Relaxed surfaces of Ag4GdIr3S8O32 (C2/m)

Miller indices refer to the conventional cell with roughly a = 16.1 Å, b = 10.5 Å, c = 7.4 Å, beta = 93.0°. A slab's termination, or an adsorbate's site, needn't be the most stable one. Unless it was free, the lattice is the bulk crystal's, which may come from another functional.

A (001) slab (8 Ag, 2 Gd, 6 Ir, 64 O and 16 S atoms, net moment 14 μB), relaxed in r2SCAN with the first 36 atoms held:
96
Lattice="9.6329 0 0 -3.9565 8.7829 0 0 0 30.201" pbc="T T F"
O 5.776 1.024 12.931
O 2.541 3.022 12.937
O 7.115 3.096 12.931
O 3.965 5.225 12.937
O -0.848 5.323 12.878
S 0.568 5.859 12.936
O 0.475 7.369 12.878
O 1.206 1.027 13.099
S 2.621 1.52 13.073
S 7.172 1.59 13.057
S 5.367 5.769 13.073
O 5.235 7.261 13.099
O 1.154 5.48 14.192
O 3.279 1.19 14.308
O 5.938 5.304 14.308
O 7.693 1.254 14.361
Ag -1.719 4.224 15.1
Ag 3.098 4.224 15.1
Ag -3.697 8.615 15.1
Ag 1.119 8.615 15.1
O -1.498 7.194 15.84
O 0.257 3.143 15.893
O 2.916 7.258 15.893
O 5.041 2.968 16.009
O 0.96 1.186 17.102
S 0.828 2.679 17.128
S -0.977 6.857 17.144
S 3.574 6.928 17.128
O 4.989 7.42 17.102
O 5.72 1.078 17.323
S 5.627 2.589 17.265
O 7.043 3.124 17.323
O 2.23 3.223 17.264
O -0.92 5.352 17.27
O 3.654 5.426 17.264
O 0.419 7.423 17.27
Ag -1.95 4.548 7.974
Ag 2.989 4.649 7.965
O -1.49 6.895 8.201
O -0.018 3.285 8.476
O 2.538 7.003 8.516
O 4.779 3.164 8.587
S -1.134 6.955 9.609
O 4.566 7.849 9.56
O 0.881 1.431 9.744
S 0.599 2.875 9.721
S 3.316 7.086 9.735
O 1.936 3.593 9.809
O 0.117 7.741 9.768
O 5.525 1.29 9.927
S 5.375 2.77 9.851
O 6.777 3.375 9.874
O -0.901 5.532 10.064
O 3.768 5.674 10.107
O -2.177 7.516 10.47
O 2.633 7.623 10.948
O -0.187 3.143 10.969
O 4.668 3.219 11.074
Gd -3.815 8.716 11.317
Ir -1.822 4.309 11.418
Ir 2.995 4.328 11.417
Ir 0.967 8.718 11.373
O 1.292 5.399 11.728
O 3.195 0.948 11.812
O 6.149 5.464 11.832
O 7.956 1.075 11.929
O -1.767 7.364 18.266
O 0.067 2.967 18.385
O 2.968 7.512 18.367
O 4.922 3.039 18.49
Ir -1.581 4.127 18.832
Ir 3.247 4.145 18.828
Gd -3.56 8.534 18.789
Ir 1.205 8.539 18.769
O 3.439 0.798 19.206
O 1.578 5.261 19.186
O 6.401 5.272 19.239
O 8.256 0.838 19.585
O 0.431 7.179 20.076
O 5.958 0.874 20.315
O 7.326 2.915 20.35
O 4.227 5.136 20.315
S 0.781 5.719 20.347
O 2.884 2.855 20.394
O -0.516 4.977 20.381
O 1.456 0.92 20.505
S 2.894 1.37 20.484
S 7.334 1.449 20.544
S 5.646 5.578 20.507
O 5.576 7.101 20.519
O 1.417 5.669 21.646
O 3.54 0.933 21.702
O 6.207 5.107 21.727
O 7.665 1.127 21.937
Ag 1.327 8.147 22.149
Ag -3.934 8.761 22.165

A (001) slab (8 Ag, 2 Gd, 6 Ir, 64 O and 16 S atoms, net moment 12.1 μB), relaxed in r2SCAN with the first 36 atoms held:
96
Lattice="9.6329 0 0 -3.9565 8.7829 0 0 0 29.4616" pbc="T T F"
O 5.776 1.024 12.931
O 2.541 3.022 12.937
O 7.115 3.096 12.931
O 3.965 5.225 12.937
O -0.848 5.323 12.878
S 0.568 5.859 12.936
O 0.475 7.369 12.878
O 1.206 1.027 13.099
S 2.621 1.52 13.073
S 7.172 1.59 13.057
S 5.367 5.769 13.073
O 5.235 7.261 13.099
O 1.154 5.48 14.192
O 3.279 1.19 14.308
O 5.938 5.304 14.308
O 7.693 1.254 14.361
Ag -1.719 4.224 15.1
Ag 3.098 4.224 15.1
Ag -3.697 8.615 15.1
Ag 1.119 8.615 15.1
O -1.498 7.194 15.84
O 0.257 3.143 15.893
O 2.916 7.258 15.893
O 5.041 2.968 16.009
O 0.96 1.186 17.102
S 0.828 2.679 17.128
S -0.977 6.857 17.144
S 3.574 6.928 17.128
O 4.989 7.42 17.102
O 5.72 1.078 17.323
S 5.627 2.589 17.265
O 7.043 3.124 17.323
O 2.23 3.223 17.264
O -0.92 5.352 17.27
O 3.654 5.426 17.264
O 0.419 7.423 17.27
Ag -3.535 8.511 5.086
Ag 1.126 0.857 7.358
Ag 5.357 7.404 7.358
Ag 2.823 4.401 7.944
O 0.187 3.388 8.415
O 2.664 7.221 8.415
O -1.748 7.356 8.435
O 4.737 3.164 8.626
O 0.685 1.369 9.641
O 4.709 7.596 9.641
S 0.602 2.871 9.695
S -1.22 7.014 9.741
S 3.306 7.054 9.695
O 5.447 1.261 9.907
S 5.365 2.758 9.869
O 2.032 3.322 9.929
O 6.764 3.299 9.907
O -1.169 5.522 9.874
O 3.482 5.566 9.929
O 0.162 7.581 9.874
O -0.201 3.18 10.902
O -2.031 7.538 10.855
O 2.694 7.66 10.902
O 4.669 3.208 11.109
Ir -1.86 4.316 11.382
Ir 2.988 4.295 11.433
Gd -3.824 8.697 11.383
Ir 0.977 8.706 11.382
O 1.285 5.395 11.718
O 3.215 0.962 11.817
O 6.12 5.457 11.817
O 7.957 1.083 11.924
O -1.781 7.377 18.251
O 0.121 3.038 18.39
O 2.956 7.425 18.39
O 4.913 3.051 18.479
O 8.104 0.988 18.625
Ir -1.563 4.125 18.773
Ir 3.211 4.15 18.774
Ir 1.273 8.513 18.773
O 1.532 5.236 19.034
O 3.575 0.845 19.102
O 6.374 5.177 19.102
Gd -3.586 8.543 19.069
S 7.622 1.3 19.986
O 2.608 2.864 20.092
O 4.136 5.228 20.092
O 6.218 0.783 20.169
O 7.516 2.792 20.169
O -0.608 5.188 20.171
O 0.697 7.206 20.171
S 0.822 5.694 20.283
S 3.03 1.397 20.408
S 5.647 5.446 20.408
O 1.719 0.751 20.586
O 5.697 6.907 20.586
O 8.528 0.714 20.947
O 3.898 1.348 21.52
O 6.048 4.675 21.52
O 1.401 5.32 21.515

A (201) slab (8 Ag, 2 Gd, 6 Ir, 64 O and 16 S atoms, net moment 10 μB), relaxed in r2SCAN with the first 32 atoms held:
96
Lattice="10.4575 0 0 -5.2288 11.2009 0 0 0 25.6653" pbc="T T F"
S 2.53 0.391 11.095
S 7.928 0.391 11.095
Ag 2.614 3.966 11.544
Ag 7.843 3.966 11.544
Gd 0 9.566 11.544
Ir 5.229 9.566 11.544
S -2.699 7.54 11.994
S 2.699 7.54 11.994
O -2.779 6.174 12.436
O 2.779 6.174 12.436
O 3.917 8.291 12.475
O 6.54 8.291 12.475
O 2.676 0.167 12.566
O 7.782 0.167 12.566
O -1.517 8.213 12.623
O 1.517 8.213 12.623
O 0 4.546 13.043
O 1.233 2.486 13.132
O 9.224 2.486 13.132
O 5.229 10.869 13.115
O 4.011 2.596 13.3
O 6.447 2.596 13.3
O 5.229 4.663 13.371
O 0 10.83 13.366
S 0 3.218 13.61
S 5.229 3.308 13.851
Ir 2.614 1.398 14.22
Ir 7.843 1.398 14.22
Ag 0 6.999 14.22
Ag 5.229 6.999 14.22
S 5.229 10.69 14.59
S 0 10.78 14.83
O -0.003 4.769 7.362
O 5.223 4.745 7.486
O -1.215 7.615 7.717
O 1.219 7.619 7.716
O 0 9.709 7.801
O 4.034 7.727 7.902
O 6.433 7.739 7.905
O 5.225 9.824 8.074
S 0 8.347 8.264
S 5.228 8.449 8.495
Ir -2.619 6.504 8.652
Ir 2.614 6.503 8.65
S -0.003 4.603 8.777
S 5.224 4.629 8.908
Ag 0 0.996 8.983
Ag 5.224 1.051 9.001
O 0 3.248 9.313
O -1.232 5.29 9.447
O 1.216 5.3 9.449
O 5.225 3.283 9.484
O 3.996 5.333 9.549
O 6.446 5.339 9.55
O 0.001 8.22 9.729
O 5.226 8.249 9.97
O -2.568 7.752 10.549
O -1.512 10.939 10.455
O 1.512 10.938 10.457
O 2.565 7.753 10.551
O -3.912 10.839 10.607
O 3.911 10.838 10.607
O 2.436 1.762 10.65
O 8.022 1.762 10.652
O 1.215 0.202 15.141
O 9.237 0.193 15.144
O 0.007 3.24 15.084
O 5.233 9.335 15.083
O 4.013 0.327 15.309
O 6.483 0.273 15.293
O 5.293 3.105 15.319
O -0.017 9.45 15.407
O -1.535 5.807 15.49
O 2.547 2.666 15.768
O 7.906 2.633 15.874
O 3.675 5.668 15.856
O 6.522 5.761 16.02
O -2.668 7.761 16.414
S -2.597 6.314 16.458
Ir 5.027 4.463 16.817
Ag -2.622 10.013 16.766
Ag 2.636 10.051 16.861
Gd -0.268 4.396 17.017
O 3.05 7.793 16.954
S 3.087 6.354 17.107
S 2.576 2.409 17.253
O 1.725 5.817 17.323
S 7.607 2.401 17.354
O 2.712 1.023 17.633
O 7.431 1.011 17.707
O 1.323 2.98 17.803
O 3.723 3.225 17.768
O 6.44 3.223 17.77
O -2.158 5.759 17.754
O 8.815 2.956 18.035
O 4.108 5.907 18.126
